Relaxed point defects in Ge8Se7S (P-1)

Each is one defect in a periodic cell, named by the atoms that it adds and removes. Nearby atoms may have rearranged, and its site needn't be the most stable one. Unless it was free, the lattice is the bulk crystal's, which may come from another functional.

Ge in place of one S atom (Ge49S5Se42, charge -1, atomic moments summing to 0.6 μB), loosely relaxed in r2SCAN+rVV10:
96
Lattice="-0.8654 -5.8709 10.9001 -1.4196 9.7018 10.9133 -12.9297 -7.7623 0.0018" pbc="T T T"
Ge -7.551 -3.919 1.314
Ge -4.268 -1.952 1.314
Ge -10.9 -5.859 1.379
Ge -1.05 0.052 1.369
Se -7.208 -4.458 3.796
Se -3.984 -2.546 3.788
Se -10.471 -6.374 3.858
Se -0.76 -0.568 3.855
Ge -10.344 -2.955 4.114
Ge -7.068 -1.014 4.144
Ge -0.693 2.849 4.117
Ge -3.846 0.972 4.189
Ge -12.286 -10.642 6.837
Ge -5.821 -6.771 6.825
Ge -11.367 -4.844 6.789
Ge -2.605 -4.812 6.772
Ge -8.164 -2.894 6.815
Ge -1.668 1.016 6.803
Ge -9.065 -8.68 6.865
Ge -4.937 -0.881 6.93
Se -5.671 -3.346 7.045
Se -12.103 -7.267 7.077
Se -8.871 -5.342 7.065
Se -11.261 -1.386 7.096
Se -2.437 -1.404 7.054
Se -8.029 0.507 7.134
Se -4.739 2.419 7.131
Se -1.482 4.412 7.097
S -9.36 -8.203 9.244
S -14.054 -0.391 9.232
Se -4.3 5.391 9.242
Se -12.564 -10.173 9.333
Se -6.108 -6.31 9.323
Se -11.666 -4.34 9.31
Se -2.904 -4.307 9.286
Se -8.478 -2.446 9.324
Se -10.832 1.509 9.304
Se -1.936 1.496 9.316
Se -7.54 3.42 9.333
Ge -5.398 -3.835 9.535
Ge -2.156 -1.89 9.546
Ge -5.219 -0.475 9.456
Ge -11.739 -7.758 9.583
Ge -8.627 -5.901 9.576
Ge -10.946 -1.923 9.589
Ge -7.683 -0.061 9.612
Ge -4.41 1.893 9.607
Ge -1.223 3.917 9.593
Ge -4.444 -1.741 11.584
Ge -13.073 -2.001 12.226
Ge -9.801 -0.077 12.184
Ge -3.48 3.805 12.162
Ge -13.977 -7.839 12.25
Ge -10.69 -5.84 12.28
Ge -7.58 -3.955 12.281
Ge -6.568 1.917 12.25
Se -10.918 -9.303 12.515
Se -7.654 -7.368 12.527
Se -13.204 -5.406 12.52
Se -6.864 -1.509 12.488
Se -12.332 0.427 12.497
Se -3.525 0.497 12.481
Se -9.086 2.356 12.505
Se -2.643 6.25 12.458
Se -4.418 -5.403 12.572
S -9.967 -3.539 12.603
S -1.191 -3.528 12.627
S -5.846 4.233 12.551
Se -13.701 -8.345 14.748
Se -12.771 -2.502 14.729
Se -3.995 -2.518 14.744
Se -9.535 -0.601 14.719
Se -3.104 3.316 14.71
Se -10.439 -6.398 14.783
Se -7.224 -4.443 14.788
Se -6.314 1.36 14.756
Ge -6.115 4.72 14.916
Ge -13.549 -4.92 15.011
Ge -10.269 -3.026 14.97
Ge -7.026 -1.085 14.991
Ge -12.614 0.883 15.002
Ge -3.826 0.86 14.994
Ge -9.395 2.825 14.998
Ge -2.913 6.685 14.954
Ge -4.826 -1.077 17.556
Ge -11.371 -4.832 17.71
Ge -8.106 -2.95 17.746
Ge -14.619 -6.754 17.767
Se -14.466 -3.37 17.966
Se -11.203 -1.424 18.006
Se -7.995 0.505 17.999
Se -4.737 2.46 17.964
Ge -14.206 -3.951 20.469
Ge -10.915 -1.943 20.501
Ge -7.635 -0.008 20.492
Ge -4.382 1.916 20.46

Ge in place of one Se atom (Ge49S6Se41, charge -2), loosely relaxed in r2SCAN+rVV10:
96
Lattice="-0.8654 -5.8709 10.9001 -1.4196 9.7018 10.9133 -12.9297 -7.7623 0.0018" pbc="T T T"
Ge -7.53 -3.915 1.325
Ge -4.329 -1.958 1.305
Ge -1.059 0.048 1.329
Ge -10.832 -5.851 1.454
Se -7.216 -4.386 3.814
Se -4.026 -2.489 3.799
Se -0.824 -0.517 3.824
Ge -10.475 -6.384 3.892
Ge -10.281 -2.963 4.015
Ge -0.525 2.773 3.973
Ge -11.241 -8.764 4.136
Ge -8.015 -6.815 4.137
Ge -7.141 -0.988 4.109
Ge -3.871 0.916 4.1
Ge -11.168 -5.159 5.998
Ge -12.293 -10.619 6.763
Ge -9.091 -8.654 6.833
Ge -5.828 -6.768 6.755
Ge -8.166 -2.889 6.829
Ge -1.658 1.008 6.81
Ge -4.965 -0.87 6.879
Se -12.124 -7.364 7.013
Se -8.78 -5.351 7.001
Se -5.661 -3.318 7.086
Se -2.473 -1.404 7.075
Se -8.001 0.51 7.104
Se -4.753 2.459 7.084
Se -11.257 -1.427 7.174
Se -1.502 4.415 7.169
S -9.384 -8.153 9.206
Se -12.576 -10.15 9.292
Se -6.134 -6.288 9.291
Se -2.878 -4.355 9.289
Se -8.43 -2.422 9.341
S -14.057 -0.386 9.287
S -5.24 -0.412 9.256
Se -1.962 1.444 9.317
Se -10.799 1.516 9.347
Se -7.568 3.464 9.324
Se -4.332 5.384 9.345
Se -11.639 -4.378 9.372
Ge -11.765 -7.707 9.514
Ge -8.676 -5.843 9.504
Ge -5.381 -3.868 9.576
Ge -2.13 -1.917 9.568
Ge -7.623 0.005 9.6
Ge -4.483 1.888 9.579
Ge -10.952 -1.995 9.687
Ge -1.151 3.87 9.685
Ge -10.776 -5.698 12.102
Ge -13.941 -7.871 12.214
Ge -13.071 -2.03 12.25
Ge -7.61 -3.927 12.257
Ge -4.257 -2.062 12.275
Ge -9.836 -0.054 12.262
Ge -6.57 1.953 12.271
Ge -3.467 3.826 12.266
Se -10.89 -9.279 12.444
Se -7.683 -7.34 12.494
Se -13.28 -5.414 12.53
Se -4.451 -5.395 12.494
S -1.19 -3.514 12.526
Se -6.761 -1.521 12.519
Se -12.342 0.391 12.543
Se -3.508 0.364 12.514
Se -2.649 6.239 12.512
S -9.982 -3.439 12.595
Se -9.07 2.378 12.552
S -5.846 4.265 12.598
Se -13.642 -8.408 14.704
Se -10.466 -6.363 14.717
Se -12.767 -2.561 14.749
Se -7.242 -4.425 14.753
Se -3.945 -2.552 14.766
Se -9.555 -0.558 14.765
Se -6.283 1.377 14.766
Se -3.095 3.313 14.767
Ge -13.517 -4.97 15.033
Ge -10.268 -3.031 14.977
Ge -7.061 -1.041 15.018
Ge -3.806 0.871 15.02
Ge -6.173 4.781 14.962
Ge -2.956 6.771 14.997
Ge -8.121 -2.925 17.733
Ge -3.976 4.831 17.697
Ge -14.608 -6.775 17.831
Ge -11.387 -4.891 17.755
Ge -4.837 -0.973 17.759
Se -14.427 -3.399 17.995
Se -11.232 -1.396 18
Se -8.008 0.521 17.987
Se -4.719 2.408 17.985
Ge -14.181 -3.931 20.519
Ge -10.967 -1.912 20.517
Ge -7.69 0.027 20.481
Ge -4.37 1.939 20.482

Ge in place of one Se atom (Ge49S6Se41, charge -1, atomic moments summing to 0.6 μB), loosely relaxed in r2SCAN+rVV10:
96
Lattice="-0.8654 -5.8709 10.9001 -1.4196 9.7018 10.9133 -12.9297 -7.7623 0.0018" pbc="T T T"
Ge -7.533 -3.916 1.308
Ge -4.327 -1.966 1.308
Ge -1.052 0.046 1.315
Ge -10.805 -5.887 1.43
Se -7.196 -4.396 3.814
Se -4.017 -2.494 3.806
Se -0.819 -0.532 3.824
Ge -10.479 -6.386 3.943
Ge -0.572 2.806 4.013
Ge -11.282 -8.747 4.096
Ge -8.014 -6.755 4.071
Ge -10.297 -2.924 4.062
Ge -7.143 -0.987 4.112
Ge -3.879 0.914 4.105
Ge -11.176 -5.151 6.045
Ge -12.288 -10.64 6.762
Ge -5.817 -6.777 6.765
Ge -2.566 -4.865 6.794
Ge -8.169 -2.883 6.838
Ge -1.67 1.015 6.828
Ge -9.088 -8.658 6.852
Ge -4.963 -0.877 6.881
Se -12.129 -7.353 7.014
Se -8.792 -5.352 6.998
Se -5.666 -3.327 7.084
Se -2.468 -1.401 7.081
Se -7.993 0.507 7.099
Se -4.753 2.454 7.081
Se -11.252 -1.437 7.17
Se -1.495 4.411 7.166
S -9.386 -8.159 9.22
Se -12.572 -10.149 9.28
Se -6.137 -6.285 9.282
Se -2.874 -4.353 9.297
Se -8.425 -2.427 9.346
S -14.051 -0.386 9.282
S -5.238 -0.416 9.256
Se -1.96 1.443 9.328
Se -10.799 1.508 9.339
Se -7.566 3.456 9.326
Se -4.326 5.381 9.348
Se -11.636 -4.379 9.369
Ge -11.764 -7.705 9.516
Ge -8.679 -5.846 9.507
Ge -5.38 -3.861 9.574
Ge -2.129 -1.915 9.572
Ge -7.621 0.002 9.594
Ge -4.482 1.885 9.578
Ge -10.945 -1.995 9.682
Ge -1.151 3.871 9.682
Ge -10.79 -5.678 12.072
Ge -13.952 -7.852 12.217
Ge -13.075 -2.037 12.243
Ge -7.608 -3.931 12.25
Ge -4.266 -2.051 12.26
Ge -9.838 -0.058 12.26
Ge -6.553 1.952 12.261
Ge -3.458 3.821 12.257
Se -10.894 -9.32 12.477
Se -7.687 -7.349 12.496
Se -13.289 -5.394 12.527
Se -4.441 -5.401 12.498
Se -6.765 -1.525 12.522
Se -12.347 0.394 12.541
Se -3.525 0.376 12.517
Se -9.065 2.383 12.541
Se -2.648 6.236 12.509
S -1.145 -3.534 12.554
S -9.981 -3.431 12.587
S -5.839 4.261 12.596
Se -13.661 -8.382 14.712
Se -10.47 -6.361 14.7
Se -12.765 -2.54 14.75
Se -7.244 -4.429 14.752
Se -3.953 -2.544 14.757
Se -9.56 -0.548 14.761
Se -6.306 1.386 14.764
Se -3.093 3.315 14.765
Ge -13.515 -4.957 15.035
Ge -10.268 -3.025 14.972
Ge -7.066 -1.038 15.023
Ge -3.82 0.879 15.026
Ge -6.14 4.771 14.959
Ge -2.954 6.745 14.997
Ge -11.376 -4.902 17.747
Ge -8.122 -2.927 17.731
Ge -14.599 -6.782 17.821
Ge -4.835 -0.98 17.763
Se -14.431 -3.402 17.989
Se -11.22 -1.404 17.998
Se -8.005 0.516 17.996
Se -4.724 2.41 17.985
Ge -14.179 -3.937 20.499
Ge -10.959 -1.921 20.5
Ge -7.685 0.019 20.487
Ge -4.365 1.936 20.484
